Relaxed point defects in Be3Al2N4 (P63/mmc)

Each is one defect in a periodic cell, named by the atoms that it adds and removes. Nearby atoms may have rearranged, and its site needn't be the most stable one. Unless it was free, the lattice is the bulk crystal's, which may come from another functional.

F in place of one N atom (Al36Be54FN71, charge +2), loosely relaxed in r2SCAN:
162
Lattice="9.0311 0 0 4.5155 7.8211 0 0 0 19.4805" pbc="T T T"
N 1.512 2.605 0.002
N 4.517 2.609 0.05
N 7.527 2.611 0
N 7.52 7.816 -0.001
Be 3.078 1.785 0.83
Be 5.958 1.782 0.828
Be 9.03 2.037 0.786
Be 4.52 4.262 0.833
Be 7.522 4.332 0.757
Be 10.553 4.331 0.754
Be 6.323 6.782 0.8
Be 11.771 6.795 0.792
Be 9.039 6.97 0.755
N 9.036 1.75 2.4
N 7.528 4.346 2.425
N 10.539 4.349 2.425
N 6.034 6.95 2.398
N 12.033 6.945 2.4
N 9.037 6.952 2.426
N 3.018 1.743 2.475
N 6.019 1.745 2.473
N 4.521 4.338 2.476
Al 4.515 7.82 2.922
Al 3.018 0 2.98
Al 6.021 0.002 2.979
Al 4.517 2.606 3.015
Al 7.529 2.609 2.98
Al 10.538 2.613 2.979
Al 3.012 5.21 2.981
Al 6.025 5.213 2.982
Al 9.032 5.213 2.966
Be 3.013 1.74 4.948
N 4.517 2.606 4.924
N 7.529 2.607 4.907
N 10.533 2.606 4.906
Be 4.52 4.35 4.95
N 6.024 5.215 4.907
N 9.032 5.213 4.904
N 12.039 5.216 4.907
N 4.517 7.82 4.877
N 7.524 7.817 4.906
N 10.538 7.816 4.906
Be 6.028 1.739 4.951
Be 9.035 1.74 4.964
Be 7.535 4.35 4.967
Be 10.537 4.348 4.964
Be 6.025 6.955 4.97
Be 9.035 6.951 4.964
Be 12.048 6.955 4.964
Al 0.003 0.001 6.843
Al 3.013 0.003 6.856
Al 6.021 0.002 6.856
Al 1.51 2.607 6.856
Al 4.517 2.607 6.862
Al 7.526 2.608 6.857
Al 3.013 5.213 6.857
Al 6.022 5.213 6.857
Al 9.033 5.215 6.857
N 3.013 1.739 7.326
N 6.025 1.739 7.325
N 9.034 1.737 7.312
N 4.518 4.347 7.324
N 7.529 4.347 7.318
N 10.539 4.346 7.318
N 6.022 6.955 7.311
N 9.034 6.954 7.319
N 12.047 6.955 7.311
Be 3.008 1.737 9.009
Be 6.028 1.737 9.008
Be 9.035 1.736 9.003
Be 7.53 4.347 9.006
Be 10.537 4.348 9.006
Be 4.518 4.351 9.008
Be 6.02 6.956 9.002
Be 9.034 6.952 9.006
Be 12.048 6.955 9.002
N 0.001 0 9.738
N 3.008 0 9.738
N 6.025 0 9.737
N 1.505 2.604 9.739
N 4.517 2.607 9.743
N 7.528 2.605 9.738
N 3.013 5.217 9.738
N 6.02 5.216 9.738
N 9.032 5.214 9.733
Be 1.501 0.865 10.475
Be 4.515 0.87 10.471
Be 7.528 0.866 10.474
Be 3.011 3.473 10.471
Be 6.018 3.473 10.471
Be 9.03 3.47 10.469
Be 4.515 6.085 10.474
Be 7.521 6.084 10.468
Be 10.54 6.085 10.469
N 1.503 0.866 12.166
N 4.515 0.867 12.158
N 7.526 0.866 12.163
N 3.01 3.474 12.157
N 6.019 3.474 12.159
N 9.03 3.474 12.152
N 4.515 6.084 12.166
N 7.524 6.082 12.15
N 10.536 6.083 12.152
Al 9.03 0 12.634
Al 4.515 2.605 12.62
Al 7.527 2.608 12.621
Al 10.536 2.609 12.621
Al 6.024 5.213 12.62
Al 9.031 5.214 12.615
Al 12.038 5.213 12.62
Al 7.528 7.818 12.621
Al 10.535 7.819 12.622
Be 1.502 0.866 14.511
Be 4.513 0.869 14.514
Be 7.524 0.866 14.518
Be 3.011 3.471 14.515
Be 6.015 3.471 14.511
Be 9.028 3.47 14.529
Be 4.513 6.081 14.51
Be 7.522 6.081 14.534
Be 10.536 6.082 14.53
N 0.002 0 14.6
N 3.011 0.004 14.571
N 6.024 0.004 14.572
N 1.509 2.605 14.571
N 4.517 2.608 14.574
N 7.525 2.605 14.571
N 3.016 5.215 14.571
N 6.019 5.214 14.57
N 9.033 5.215 14.553
Al 3.013 0 16.499
Al 6.018 0.001 16.501
Al 1.507 2.608 16.498
Al 4.515 2.606 16.511
Al 7.523 2.608 16.499
Al 3.01 5.212 16.498
Al 6.021 5.21 16.496
Al 9.032 5.213 16.462
Al 0 0 16.555
N 3.009 3.475 17.05
N 9.03 3.481 17.003
N 7.531 6.077 16.999
N 10.529 6.077 17.002
N 1.514 0.873 17.077
N 4.514 0.868 17.053
N 7.514 0.873 17.076
N 6.018 3.475 17.052
N 4.515 6.07 17.08
Be 9.026 3.558 18.647
Be 7.594 6.038 18.642
Be 10.467 6.041 18.647
Be 4.522 0.848 18.723
Be 1.773 1.025 18.686
Be 7.29 1.008 18.697
Be 2.999 3.484 18.72
Be 6.033 3.479 18.72
Be 4.518 5.76 18.684
N 9.031 5.21 19.426
F 8.954 0.084 19.461
N 3.011 5.216 19.477
N 6.018 5.223 19.477
N 10.53 7.816 19.478

F in place of one N atom (Al36Be54FN71), loosely relaxed in r2SCAN:
162
Lattice="9.0311 0 0 4.5155 7.8211 0 0 0 19.4805" pbc="T T T"
N 3.096 0.026 0.013
N 4.57 2.635 0.024
N 1.568 2.672 0.011
N 7.59 2.715 0.098
N 6.146 5.214 0.099
F 0.646 0.376 0.274
Be 6.099 1.804 0.727
Be 10.58 4.32 0.737
Be 4.608 4.384 0.726
Be 11.822 6.825 0.684
Be 9.029 7.002 0.738
Be 3.167 1.826 0.798
Be 9.095 1.975 0.774
Be 7.559 4.364 0.812
Be 6.259 6.89 0.774
N 6.059 1.753 2.421
N 9.072 1.765 2.446
N 4.547 4.371 2.421
N 10.568 4.36 2.439
N 6.065 6.974 2.445
N 9.059 6.973 2.44
N 12.061 6.964 2.367
N 3.06 1.768 2.462
N 7.569 4.37 2.534
Al 0.018 0.01 2.899
Al 3.047 0.027 2.946
Al 6.053 0.018 2.922
Al 1.547 2.626 2.946
Al 4.567 2.636 2.936
Al 7.556 2.612 2.93
Al 3.042 5.234 2.922
Al 6.04 5.238 2.929
Al 9.082 5.243 2.945
Be 7.553 4.362 4.766
N 0.014 0.007 4.861
N 3.033 0.015 4.883
N 6.043 0.012 4.875
Be 3.043 1.758 4.884
Be 6.051 1.752 4.899
Be 9.054 1.751 4.865
N 1.529 2.619 4.883
N 4.545 2.623 4.883
N 7.547 2.613 4.878
Be 4.542 4.365 4.897
Be 10.564 4.363 4.884
N 3.033 5.228 4.875
N 6.036 5.229 4.878
N 9.061 5.231 4.884
Be 6.043 6.967 4.867
Be 9.059 6.968 4.881
Be 12.062 6.966 4.905
Al 0.012 0.009 6.819
Al 3.022 0.006 6.826
Al 6.033 0.007 6.829
Al 1.516 2.614 6.826
Al 4.531 2.617 6.832
Al 7.543 2.624 6.817
Al 3.022 5.22 6.829
Al 6.045 5.22 6.817
Al 9.036 5.218 6.821
N 3.025 1.746 7.314
N 6.038 1.747 7.313
N 9.044 1.745 7.314
N 4.532 4.357 7.314
N 7.54 4.353 7.34
N 10.547 4.353 7.319
N 6.031 6.961 7.313
N 9.044 6.96 7.319
N 12.054 6.959 7.312
Be 3.005 1.736 9
Be 6.032 1.748 9.001
Be 9.037 1.734 8.997
Be 7.528 4.347 9.009
Be 4.529 4.35 9.001
Be 10.536 4.351 9.004
Be 9.036 6.95 9.005
Be 6.02 6.96 8.996
Be 12.042 6.953 9.006
N -0.001 -0.001 9.744
N 3.002 0.001 9.743
N 1.502 2.6 9.744
N 4.516 2.607 9.74
N 7.522 2.601 9.747
N 6.014 5.214 9.746
N 12.034 5.214 9.749
N 10.533 7.815 9.748
N 9.032 5.214 9.759
Be 1.492 0.86 10.491
Be 4.502 0.87 10.479
Be 7.521 0.87 10.483
Be 3.004 3.463 10.479
Be 6.01 3.469 10.491
Be 9.019 3.455 10.483
Be 4.516 6.078 10.483
Be 7.502 6.082 10.483
Be 10.52 6.073 10.49
N 1.482 0.855 12.187
N 4.49 0.862 12.164
N 7.509 0.856 12.167
N 2.993 3.457 12.165
N 6.004 3.465 12.175
N 9.008 3.455 12.166
N 4.497 6.074 12.167
N 7.496 6.073 12.165
N 10.511 6.067 12.195
Al 8.994 5.193 12.642
Al 12.029 5.195 12.641
Al 10.514 7.819 12.641
Al 4.5 2.597 12.666
Al 7.505 2.59 12.671
Al 10.516 2.598 12.66
Al 5.996 5.204 12.671
Al 7.509 7.807 12.66
Al 13.521 7.807 12.672
Be 10.491 6.056 14.496
Be 1.47 0.848 14.566
Be 7.496 0.845 14.635
Be 4.476 0.862 14.61
N 4.496 2.596 14.618
N 7.497 2.586 14.621
N 10.51 2.585 14.612
Be 2.985 3.444 14.608
Be 8.995 3.446 14.621
Be 5.994 3.459 14.622
N 5.988 5.2 14.621
N 8.99 5.191 14.587
N 12.005 5.193 14.578
Be 4.481 6.069 14.635
Be 7.483 6.065 14.622
N 7.493 7.81 14.612
N 10.499 7.8 14.579
N 13.524 7.808 14.631
Al 8.985 5.186 16.511
Al 11.968 5.176 16.484
Al 10.467 7.777 16.484
Al 4.499 2.596 16.594
Al 7.485 2.571 16.589
Al 10.502 2.58 16.562
Al 5.97 5.197 16.588
Al 7.484 7.805 16.563
Al 13.514 7.801 16.614
N 4.481 0.847 17.037
N 7.445 0.82 17.025
N 2.976 3.456 17.038
N 8.993 3.455 17.038
N 4.433 6.036 17.025
N 10.478 6.049 17.029
N 7.49 6.06 17.038
N 1.477 0.853 17.128
N 6.004 3.467 17.092
Be 7.313 0.336 18.625
Be 3.948 6.165 18.625
Be 4.526 0.813 18.743
Be 2.967 3.513 18.743
Be 8.961 3.531 18.727
Be 7.54 5.99 18.726
Be 10.389 6.003 18.7
Be 1.764 1.02 18.785
Be 6.095 3.52 18.788
N 11.952 5.124 19.47
N 9.023 5.211 19.466
N 10.414 7.78 19.467

F in place of one N atom (Al36Be54FN71, charge +1, atomic moments summing to 0.5 μB), loosely relaxed in r2SCAN:
162
Lattice="9.0311 0 0 4.5155 7.8211 0 0 0 19.4805" pbc="T T T"
N 1.533 2.639 0.003
N 4.509 2.581 0.046
N 7.483 2.697 0
N 2.997 5.149 0.003
N 6.051 5.14 0.001
Be 10.581 4.313 0.744
Be 6.204 6.747 0.735
Be 9.036 6.957 0.739
Be 3.069 1.78 0.804
Be 5.966 1.791 0.793
Be 9.02 2.024 0.753
Be 4.518 4.233 0.803
Be 7.467 4.32 0.756
Be 11.843 6.743 0.752
N 9.03 1.754 2.401
N 7.529 4.348 2.438
N 10.542 4.339 2.428
N 6.032 6.931 2.386
N 9.034 6.949 2.42
N 12.041 6.934 2.387
N 3.018 1.736 2.463
N 6.022 1.736 2.455
N 4.517 4.323 2.463
Al 9.037 5.21 2.935
Al 4.521 7.815 2.881
Al 7.523 7.811 2.936
Al 10.543 7.812 2.935
Al 1.506 2.602 2.95
Al 4.52 2.593 2.988
Al 7.525 2.608 2.954
Al 3.015 5.204 2.952
Al 6.017 5.205 2.955
Be 3.012 1.731 4.907
Be 6.029 1.733 4.913
Be 9.036 1.734 4.907
N 1.503 2.602 4.885
N 4.516 2.597 4.906
N 7.529 2.601 4.887
Be 4.521 4.34 4.914
Be 7.533 4.345 4.905
Be 10.538 4.345 4.909
N 3.011 5.208 4.886
N 6.021 5.21 4.889
N 9.032 5.21 4.882
Be 9.038 6.948 4.902
Be 12.048 6.949 4.917
Be 6.024 6.951 4.92
N 4.516 7.815 4.853
N 7.525 7.81 4.88
N 10.541 7.812 4.879
Al 1.508 2.604 6.832
Al 4.518 2.601 6.845
Al 7.529 2.605 6.833
Al 3.013 5.209 6.833
Al 6.024 5.209 6.835
Al 9.034 5.212 6.83
Al 4.518 7.82 6.818
Al 7.531 7.818 6.829
Al 10.538 7.817 6.829
N 3.011 1.734 7.314
N 6.027 1.734 7.314
N 9.035 1.733 7.308
N 4.519 4.343 7.315
N 7.531 4.344 7.313
N 10.539 4.343 7.312
N 6.023 6.952 7.302
N 9.035 6.95 7.312
N 12.048 6.951 7.302
Be 3.008 1.732 9
Be 6.028 1.733 8.999
Be 9.035 1.734 8.996
Be 4.518 4.349 9
Be 7.532 4.345 9
Be 10.536 4.346 8.999
Be 9.036 6.95 8.999
Be 6.02 6.954 8.994
Be 12.048 6.953 8.993
N 1.505 2.602 9.736
N 4.516 2.604 9.735
N 7.528 2.603 9.736
N 3.013 5.215 9.735
N 6.02 5.214 9.735
N 9.033 5.212 9.735
N 4.517 7.818 9.736
N 7.524 7.819 9.735
N 10.54 7.818 9.734
Be 1.502 0.864 10.478
Be 4.514 0.868 10.474
Be 7.527 0.863 10.475
Be 3.011 3.469 10.472
Be 6.017 3.47 10.472
Be 9.03 3.467 10.473
Be 4.514 6.083 10.479
Be 7.521 6.083 10.471
Be 10.541 6.084 10.472
N 1.501 0.865 12.168
N 4.514 0.866 12.16
N 7.525 0.865 12.162
N 3.009 3.473 12.158
N 6.017 3.473 12.158
N 9.03 3.471 12.159
N 4.513 6.082 12.171
N 7.523 6.083 12.155
N 10.537 6.082 12.156
Al 1.506 2.606 12.64
Al 4.514 2.605 12.644
Al 7.523 2.605 12.637
Al 3.007 5.21 12.642
Al 6.023 5.211 12.638
Al 9.031 5.215 12.627
Al 7.526 7.819 12.642
Al 10.536 7.82 12.643
Al 9.028 0 12.652
Be 4.513 6.08 14.544
N 3.01 0.004 14.59
N 6.022 0.004 14.59
Be 1.501 0.866 14.557
Be 4.512 0.868 14.565
Be 7.523 0.866 14.571
N 1.506 2.606 14.589
N 4.516 2.606 14.593
N 7.526 2.608 14.583
Be 3.01 3.471 14.575
Be 6.014 3.473 14.57
Be 9.028 3.472 14.552
N 3.016 5.215 14.591
N 6.018 5.216 14.587
N 9.033 5.216 14.566
Be 7.52 6.082 14.568
Be 10.538 6.082 14.571
N 4.517 7.82 14.614
Al 3.009 0.001 16.53
Al 6.02 0.003 16.531
Al 4.515 2.605 16.542
Al 7.524 2.615 16.515
Al 10.532 2.611 16.528
Al 3.021 5.216 16.535
Al 6.013 5.219 16.527
Al 9.032 5.216 16.481
Al 4.516 7.812 16.577
N 3.008 3.474 17.044
N 6.018 3.478 17.039
N 9.026 3.488 17.018
N 7.53 6.077 17.009
N 10.532 6.078 17.008
N 1.51 0.876 17.076
N 4.513 0.866 17.056
N 7.516 0.882 17.057
N 4.516 6.071 17.108
Be 4.521 0.844 18.738
Be 1.715 1.003 18.714
Be 7.365 1.011 18.716
Be 2.982 3.488 18.729
Be 6.07 3.506 18.722
Be 9.006 3.592 18.674
Be 7.602 6.048 18.667
Be 10.466 6.051 18.664
Be 4.542 5.834 18.775
F 8.878 0.643 19.38
N 9.039 5.237 19.423
N 7.521 7.802 19.472
N 10.554 7.805 19.472

F in place of one N atom (Al36Be54FN71, charge -2), loosely relaxed in r2SCAN:
162
Lattice="9.0311 0 0 4.5155 7.8211 0 0 0 19.4805" pbc="T T T"
N 2.972 0.023 0.002
N 4.513 2.58 0.047
N 7.48 2.591 0.004
N 9.024 5.276 0.004
Be 12.187 6.877 0.645
Be 5.974 6.828 0.726
Be 9.022 7.011 0.744
Be 6.042 1.747 0.79
Be 3.024 1.766 0.754
Be 9.02 2.373 0.838
Be 4.525 4.305 0.755
Be 7.507 4.323 0.796
Be 10.597 4.357 0.835
F 9.487 1.03 1.403
N 12.133 7.014 2.333
N 2.924 1.786 2.446
N 4.518 4.351 2.42
N 6.007 6.92 2.418
N 9.044 7.023 2.439
N 6.099 1.785 2.501
N 7.473 4.441 2.478
N 10.593 4.436 2.543
Al 2.961 0.02 2.91
Al 6.097 0.011 2.898
Al 4.498 2.617 2.91
Al 10.287 2.586 2.873
Al 7.738 2.657 2.883
Al 9.02 5.258 2.895
Al 9.085 0.113 2.991
Al 5.979 5.235 2.995
Al 3.079 5.296 2.952
Be 9.05 1.676 4.653
Be 6.068 1.778 4.695
Be 10.559 4.349 4.676
Be 2.973 1.78 4.762
Be 7.533 4.345 4.799
Be 9.041 6.979 4.789
N 3 0.011 4.865
N 6.049 0.004 4.855
N 4.512 2.607 4.857
N 7.527 2.639 4.887
N 10.544 2.643 4.885
Be 4.519 4.341 4.923
N 3.031 5.221 4.889
N 6.017 5.2 4.914
N 9.03 5.243 4.852
Be 6.012 6.934 4.956
Be 12.077 6.945 5
N 4.525 7.724 4.979
Al 3.021 0.016 6.81
Al 6.018 0.022 6.803
Al 4.522 2.584 6.8
Al 7.547 2.604 6.788
Al 10.519 2.619 6.786
Al 9.043 5.215 6.783
Al 12.026 5.195 6.831
Al 0.011 0.01 6.869
Al 6.039 5.197 6.852
N 3.005 1.749 7.344
N 4.516 4.331 7.325
N 7.551 4.343 7.349
N 6.047 6.946 7.338
N 12.029 6.947 7.318
N 9.039 6.958 7.326
N 6.033 1.747 7.352
N 9.038 1.746 7.374
N 10.527 4.348 7.366
Be 2.993 1.747 9.012
Be 6.038 1.748 9.016
Be 9.036 1.745 9.014
Be 4.519 4.314 9.015
Be 7.536 4.338 9.014
Be 10.535 4.351 9.022
Be 9.04 6.945 9.004
Be 12.019 6.946 8.998
Be 6.046 6.95 9.009
N 4.517 7.81 9.73
N 1.508 2.604 9.795
N 4.516 2.611 9.792
N 7.527 2.611 9.789
N 6.034 5.199 9.763
N 9.034 5.22 9.813
N 12.033 5.207 9.769
N 7.53 7.811 9.772
N 10.538 7.805 9.769
Be 7.542 0.845 10.491
Be 1.488 0.851 10.496
Be 4.509 0.853 10.49
Be 2.994 3.467 10.51
Be 6.038 3.473 10.511
Be 9.028 3.453 10.509
Be 4.508 6.09 10.476
Be 7.526 6.08 10.505
Be 10.536 6.089 10.512
N 4.513 6.077 12.132
N 1.485 0.846 12.162
N 7.537 0.847 12.152
N 4.511 0.854 12.182
N 2.999 3.466 12.214
N 6.027 3.466 12.218
N 9.028 3.456 12.2
N 7.512 6.082 12.213
N 10.541 6.084 12.223
Al 9.026 5.201 12.631
Al 2.992 0.01 12.675
Al 6.035 0.017 12.679
Al 1.495 2.569 12.676
Al 4.513 2.591 12.655
Al 7.533 2.566 12.682
Al 3.035 5.218 12.678
Al 5.992 5.219 12.682
Al 4.508 7.792 12.73
Be 2.994 3.456 14.547
Be 6.027 3.456 14.539
Be 7.519 6.076 14.509
Be 10.528 6.079 14.486
Be 4.506 0.86 14.623
N 1.496 2.587 14.621
N 4.514 2.601 14.606
N 7.536 2.596 14.624
Be 9.028 3.466 14.586
N 6.045 5.192 14.605
N 9.029 5.217 14.584
N 12.012 5.196 14.598
N 4.512 7.803 14.633
N 7.518 7.813 14.62
N 10.532 7.814 14.62
Be 1.44 0.822 14.74
Be 7.577 0.824 14.797
Be 4.51 6.113 14.902
Al 4.51 2.617 16.549
Al 6.075 5.157 16.516
Al 9.029 5.246 16.496
Al 11.972 5.167 16.5
Al 7.532 2.621 16.561
Al 10.53 2.599 16.559
Al 7.525 7.807 16.555
Al 10.511 7.807 16.552
N 4.509 5.96 16.849
N 1.516 0.867 17.049
N 4.501 0.874 17.04
N 7.486 0.882 17.007
N 9.035 3.515 17.024
Al 4.494 7.754 17.015
N 6.022 3.449 17.076
N 2.997 3.46 17.059
N 7.526 6.076 17.069
N 10.524 6.08 17.081
Be 4.51 5.909 18.627
Be 4.529 0.915 18.738
Be 7.473 0.888 18.749
Be 2.92 3.546 18.74
Be 9.187 3.69 18.663
Be 7.54 6.062 18.749
Be 1.505 0.731 18.755
Be 6.052 3.459 18.76
Be 10.501 6.118 18.762
N 4.489 7.538 19.036
N 10.522 2.813 19.434
N 6.027 5.162 19.449
N 5.985 0.034 19.461
N 3.026 5.192 19.466

F in place of one N atom (Al36Be54FN71, charge -1, atomic moments summing to 0.4 μB), loosely relaxed in r2SCAN:
162
Lattice="9.0311 0 0 4.5155 7.8211 0 0 0 19.4805" pbc="T T T"
N 4.53 2.608 0.012
Be 9.052 1.736 0.208
Be 10.588 4.348 0.724
Be 4.521 4.354 0.74
Be 7.505 4.356 0.733
Be 6 6.916 0.733
Be 12.095 6.946 0.73
Be 3.007 1.784 0.756
Be 6.095 1.764 0.77
Be 9.035 6.946 0.759
F 9.337 1.498 1.663
N 10.571 4.331 2.381
N 4.516 4.355 2.435
N 7.482 4.374 2.375
N 5.99 6.965 2.403
N 12.109 7.005 2.417
N 2.951 1.78 2.454
N 6.114 1.776 2.466
N 9.038 6.947 2.468
Al 2.973 0.016 2.924
Al 6.06 0.014 2.929
Al 4.522 2.607 2.911
Al 9.031 5.137 2.932
Al 6.011 5.235 2.945
Al 12.044 5.236 2.926
Al 10.33 2.573 3.014
Al 9.073 0.112 3.056
Al 7.661 2.669 3.083
Be 9.03 1.731 4.699
Be 2.989 1.756 4.821
Be 9.028 6.948 4.801
Be 6.019 1.754 4.869
N 4.505 2.6 4.88
Be 4.512 4.339 4.869
Be 10.536 4.325 4.921
N 6.016 5.206 4.905
N 9.025 5.213 4.901
N 12.028 5.201 4.891
Be 12.05 6.928 4.946
N 7.515 7.815 4.885
N 10.536 7.817 4.887
N 1.538 2.625 4.964
N 7.456 2.63 4.996
Be 7.517 4.342 4.995
Be 6.008 6.936 4.967
N 4.501 7.718 4.995
Al 3.018 0.006 6.827
Al 6.008 0 6.833
Al 4.506 2.595 6.828
Al 3.005 5.203 6.849
Al 9.034 5.225 6.845
Al 9.023 0.005 6.875
Al 7.526 2.589 6.875
Al 10.523 2.59 6.853
Al 6.012 5.209 6.862
N 7.53 4.35 7.346
N 3.012 1.732 7.372
N 6.005 1.729 7.374
N 9.028 1.734 7.406
N 4.511 4.335 7.352
N 10.53 4.344 7.356
N 12.022 6.944 7.357
N 6.033 6.952 7.351
N 9.028 6.957 7.367
Be 3.015 1.735 9.031
Be 6.002 1.734 9.035
Be 9.036 1.734 9.042
Be 4.513 4.332 9.034
Be 7.526 4.348 9.025
Be 10.538 4.343 9.024
Be 12.024 6.938 9.027
Be 6.033 6.951 9.025
Be 9.031 6.955 9.033
N 1.509 2.607 9.783
N 4.516 2.601 9.8
N 7.52 2.611 9.782
N 6.027 5.21 9.774
N 9.031 5.215 9.794
N 12.035 5.211 9.777
N 4.517 7.81 9.768
N 7.53 7.816 9.803
N 10.53 7.815 9.805
Be 1.498 0.866 10.506
Be 4.51 0.862 10.518
Be 7.529 0.86 10.5
Be 2.991 3.466 10.506
Be 6.035 3.466 10.508
Be 9.031 3.467 10.505
Be 4.512 6.097 10.495
Be 7.525 6.075 10.509
Be 10.532 6.072 10.512
N 1.494 0.868 12.178
N 4.514 0.866 12.217
N 7.538 0.865 12.174
N 3.003 3.473 12.183
N 6.028 3.473 12.198
N 9.033 3.464 12.179
N 4.515 6.085 12.168
N 7.523 6.075 12.204
N 10.539 6.074 12.208
Al 2.993 0.001 12.65
Al 6.04 0.002 12.644
Al 1.504 2.601 12.686
Al 4.511 2.618 12.652
Al 7.537 2.597 12.676
Al 3.026 5.208 12.669
Al 6.007 5.215 12.668
Al 9.031 5.195 12.655
Al 4.518 7.815 12.694
Be 4.517 0.867 14.48
Be 7.525 6.077 14.526
Be 10.537 6.078 14.511
N 0.005 0.002 14.627
N 1.508 2.606 14.622
N 4.524 2.604 14.591
N 7.533 2.606 14.612
Be 3.006 3.469 14.639
Be 6.027 3.469 14.57
N 6.031 5.21 14.601
N 9.036 5.219 14.59
N 12.04 5.215 14.599
N 7.538 7.818 14.585
N 10.536 7.817 14.583
Be 1.502 0.866 14.675
Be 7.531 0.862 14.665
Be 9.035 3.47 14.654
Be 4.518 6.084 14.7
Al 4.532 2.591 16.52
Al 6.047 5.202 16.535
Al 9.037 5.242 16.511
Al 12.025 5.217 16.526
Al 7.566 7.81 16.5
Al 10.51 7.811 16.501
Al 1.518 2.612 16.588
Al 7.52 2.612 16.558
Al 4.52 7.814 16.601
N 1.541 0.852 16.979
N 7.5 0.859 16.979
N 3.038 3.481 16.994
N 6.017 3.472 17.036
N 9.03 3.501 16.992
N 4.521 6.053 16.961
N 7.534 6.087 17.04
N 10.536 6.089 17.049
N 4.522 0.868 17.063
Be 1.648 0.769 18.649
Be 7.42 0.78 18.657
Be 4.532 0.886 18.749
Be 3.009 3.48 18.682
Be 6.021 3.47 18.713
Be 9.059 3.626 18.67
Be 4.517 6.074 18.66
Be 7.536 6.084 18.718
Be 10.538 6.096 18.73
N 1.541 2.653 19.298
N 4.512 7.77 19.254
N 7.54 2.597 19.387
N 3.026 5.223 19.445
N 6.022 5.216 19.432
N 9.037 5.235 19.444
N 3.017 0.005 19.465
N 6.033 0.005 19.474

F in place of one N atom (Al36Be54FN71, charge -4), loosely relaxed in r2SCAN:
162
Lattice="9.0311 0 0 4.5155 7.8211 0 0 0 19.4805" pbc="T T T"
N 3.043 0.15 0.015
N 4.716 2.603 0.062
N 3.224 5.02 0.074
N 10.338 7.768 0.062
Be 7.552 4.545 0.635
Be 8.19 2.045 0.714
Be 5.78 6.884 0.666
Be 3.172 1.854 0.776
Be 10.993 4.14 0.761
Be 4.601 4.228 0.813
Be 12.289 6.567 0.764
Be 8.963 7.026 0.796
Be 6.141 1.45 0.926
F 9.634 1.324 1.165
N 5.921 6.932 2.342
N 10.555 4.263 2.37
N 7.417 4.427 2.36
N 12.083 6.883 2.404
N 2.919 1.762 2.452
N 4.51 4.305 2.491
N 8.978 6.923 2.546
N 5.947 1.663 2.689
Al 10.161 2.402 2.685
Al 7.565 2.62 2.79
Al 9.008 5.11 2.82
Al 10.562 7.709 2.941
Al 7.405 7.815 2.868
Al 9.025 0.073 2.99
Al 4.43 2.582 2.98
Al 2.992 5.15 2.986
Al 5.965 5.246 2.958
Be 6.02 1.698 4.578
Be 9.042 1.665 4.615
Be 8.977 6.896 4.624
Be 2.9 1.745 4.721
N 7.483 2.585 4.837
Be 10.494 4.24 4.793
Be 7.507 4.286 4.805
N 9.003 5.149 4.814
N 7.455 7.787 4.834
N 4.451 2.576 4.88
N 10.491 2.584 4.899
Be 4.495 4.297 4.886
N 2.969 5.142 4.891
N 5.992 5.172 4.887
N 10.521 7.726 4.86
Be 5.966 6.91 4.961
Be 12.029 6.876 4.958
N 4.464 7.673 4.964
Al 7.507 2.555 6.741
Al 4.494 2.548 6.784
Al 10.489 2.567 6.792
Al 6.011 5.174 6.833
Al 9.013 5.193 6.756
Al 12.004 5.161 6.835
Al 7.523 7.81 6.767
Al 10.489 7.8 6.772
Al 13.513 7.802 6.849
N 2.982 1.712 7.337
N 6.005 1.706 7.334
N 4.498 4.301 7.314
N 7.525 4.304 7.301
N 10.496 4.314 7.338
N 6.021 6.93 7.302
N 9.003 6.922 7.326
N 11.993 6.915 7.317
N 8.996 1.714 7.359
Be 2.997 1.731 8.997
Be 6.012 1.734 8.989
Be 9.008 1.737 8.995
Be 4.515 4.3 9.002
Be 7.526 4.315 8.977
Be 10.521 4.337 9.002
Be 6.031 6.947 8.99
Be 9.02 6.93 8.997
Be 12 6.925 8.997
N 1.506 2.602 9.743
N 4.508 2.593 9.748
N 7.519 2.608 9.732
N 6.03 5.202 9.71
N 12.02 5.203 9.74
N 4.514 7.803 9.713
N 9.027 5.221 9.772
N 7.523 7.808 9.769
N 10.522 7.797 9.763
Be 1.497 0.886 10.485
Be 4.514 0.866 10.495
Be 7.528 0.866 10.464
Be 2.99 3.468 10.5
Be 6.051 3.474 10.485
Be 9.041 3.466 10.486
Be 4.518 6.083 10.462
Be 7.523 6.069 10.5
Be 10.523 6.083 10.517
N 1.503 0.896 12.149
N 7.547 0.887 12.1
N 6.047 3.49 12.136
N 9.055 3.481 12.127
N 4.532 6.085 12.111
N 4.529 0.886 12.202
N 3.016 3.483 12.176
N 7.522 6.091 12.205
N 10.549 6.098 12.239
Al 2.999 0.03 12.66
Al 6.07 0.049 12.674
Al 4.547 2.648 12.684
Al 7.559 2.616 12.691
Al 10.537 2.627 12.73
Al 3.06 5.224 12.696
Al 6.002 5.212 12.714
Al 9.031 5.193 12.681
Al 4.516 7.82 12.674
N 9.055 0.045 14.546
Be 7.535 6.124 14.545
Be 10.55 6.127 14.473
N 3.016 0.045 14.616
N 6.059 0.043 14.622
Be 4.538 0.894 14.569
N 4.571 2.623 14.607
N 7.582 2.611 14.565
N 6.078 5.236 14.622
N 9.047 5.286 14.596
N 12.034 5.254 14.612
Be 1.438 0.867 14.653
Be 7.664 0.949 14.75
N 1.544 2.605 14.656
Be 3.041 3.491 14.745
Be 6.165 3.439 14.785
Be 8.988 3.44 14.918
Be 4.537 6.231 14.915
Al 3.014 0.066 16.546
Al 6.065 0.064 16.537
Al 4.599 2.616 16.51
Al 6.094 5.236 16.516
Al 9.055 5.348 16.482
Al 11.999 5.273 16.506
Al 1.569 2.624 16.595
N 3.104 3.525 16.921
N 9.131 3.598 16.882
N 4.538 6.059 16.869
N 6.064 3.51 17
N 4.539 0.906 17.058
N 7.539 6.161 17.051
N 10.546 6.158 17.121
N 1.537 0.921 17.188
N 7.508 0.879 17.245
Al 7.632 2.67 17.315
Al 4.533 7.79 17.41
Be 3.177 3.545 18.641
Be 9.17 3.877 18.73
Be 4.527 5.795 18.694
Be 7.529 6.244 18.729
Be 10.202 6.305 18.75
Be 4.57 0.928 18.774
Be 1.854 1.203 18.817
Be 6.094 3.598 18.792
Be 7.359 0.489 19.029
N 7.752 3.207 19.106
N 4.339 7.349 19.241
N 1.879 2.807 19.283
N 6.018 5.263 19.422
N 8.94 5.484 19.441
